Relaxed point defects in Ni2GeO4 (Fd-3m)

Each is one defect in a periodic cell, named by the atoms that it adds and removes. Nearby atoms may have rearranged, and its site needn't be the most stable one. Unless it was free, the lattice is the bulk crystal's, which may come from another functional.

One Ni vacancy (Ge16Ni31O64, net moment 0.5 μB), relaxed in r2SCAN:
111
Lattice="-8.2221 0 -8.2221 0 -8.2221 8.2221 -8.2221 8.2221 0" pbc="T T T"
Ni -8.263 1.989 -6.235
O -10.295 2.052 -6.17
O -12.331 4.116 -6.163
Ni -10.28 4.108 -6.168
O -14.394 6.152 -6.171
Ni -12.339 6.167 -6.168
Ni -14.458 8.183 -6.235
O -8.196 0.028 -6.067
Ge -9.241 -1.017 -5.125
Ge -13.363 3.084 -5.139
O -8.219 -2.07 -4.098
O -10.294 0.006 -4.099
O -6.154 -0.003 -4.13
O -12.331 2.057 -4.108
Ni -10.28 2.06 -4.113
O -8.227 2.071 -4.13
O -14.39 4.115 -4.108
O -10.275 4.115 -4.108
Ni -14.386 6.166 -4.113
O -12.331 6.171 -4.108
Ge -7.195 1.029 -3.108
Ge -11.294 5.152 -3.07
O -8.22 -4.096 -2.07
O -10.276 -2.052 -2.056
Ni -8.216 -2.052 -2.055
O -6.153 -2.05 -2.053
O -12.321 0.005 -2.07
Ni -10.276 0.008 -2.055
O -8.22 0.004 -2.064
O -4.075 0.008 -2.06
O -14.399 2.047 -2.072
Ni -12.338 2.058 -2.058
O -10.275 2.072 -2.054
O -6.165 2.06 -2.069
Ni -14.389 4.109 -2.058
O -12.333 4.113 -2.056
O -8.216 4.15 -2.061
O -10.263 6.184 -2.042
Ge -9.239 -5.125 -1.017
Ge -13.349 -1.015 -1.017
Ge -5.113 -1.025 -1.025
Ge -9.249 3.111 -1.025
O -8.2 -6.075 0.024
O -10.29 -4.095 0
O -6.16 -4.134 -0.006
Ni -4.113 -4.111 0
O -12.32 -2.066 0
Ni -10.277 -2.052 0.005
O -8.222 -2.06 0
O -4.088 -2.062 0.002
Ni -1.993 -1.991 0.032
O -14.299 0.025 0.025
O -10.284 0.002 0
Ni -8.223 0.002 -0.001
O -6.162 0.003 -0.006
O -2.127 -0.015 -0.014
Ni -14.458 1.989 -0.037
O -12.358 2.065 -0.007
O -8.222 2.063 -0.006
Ni -6.168 2.057 -0.003
O -4.127 2.069 -0.004
O -10.286 4.137 0.002
O -6.156 4.098 -0.004
Ni -4.113 4.112 0.002
O -8.239 6.098 -0.015
Ge -7.197 -3.107 1.025
Ge -11.331 1.027 1.025
Ge -3.096 1.012 1.011
Ge -7.213 5.129 1.011
O -6.188 -6.186 2.037
O -6.169 -2.067 2.05
O -10.291 2.055 2.05
O -8.229 -4.132 2.064
O -4.116 -4.114 2.052
Ni -2.057 -4.107 2.053
O -10.278 -2.054 2.064
Ni -4.109 -2.055 2.053
O -2.053 -2.051 2.07
O -12.357 -0.005 2.064
O -8.225 0 2.058
Ni -6.17 -0.005 2.051
O -4.128 -0.003 2.069
Ni -8.229 2.054 2.051
O -6.171 2.053 2.054
O -8.227 4.097 2.069
Ge -5.156 -5.154 3.064
Ge -9.25 -1.026 3.102
Ni -4.111 -8.22 4.109
O -4.116 -6.168 4.105
Ni -2.059 -6.167 4.11
Ni -8.221 -4.109 4.108
O -6.17 -4.114 4.105
O -2.057 -4.115 4.107
Ni -0.001 -4.111 4.111
O -8.218 -2.065 4.126
Ni -6.169 -2.057 4.11
O -4.117 -2.055 4.107
O -10.289 0.006 4.125
O -6.155 -0.005 4.099
Ni -4.114 0.002 4.111
O -8.23 2.07 4.099
Ge -3.084 -3.082 5.136
Ge -7.217 1.008 5.128
O -8.261 -0.036 6.074
Ni -2.009 -8.191 6.217
Ni -4.108 -6.162 6.163
O -2.053 -6.155 6.168
Ni -6.165 -4.106 6.163
O -4.118 -4.115 6.163
O -6.157 -2.051 6.168
Ni -8.194 -2.006 6.216
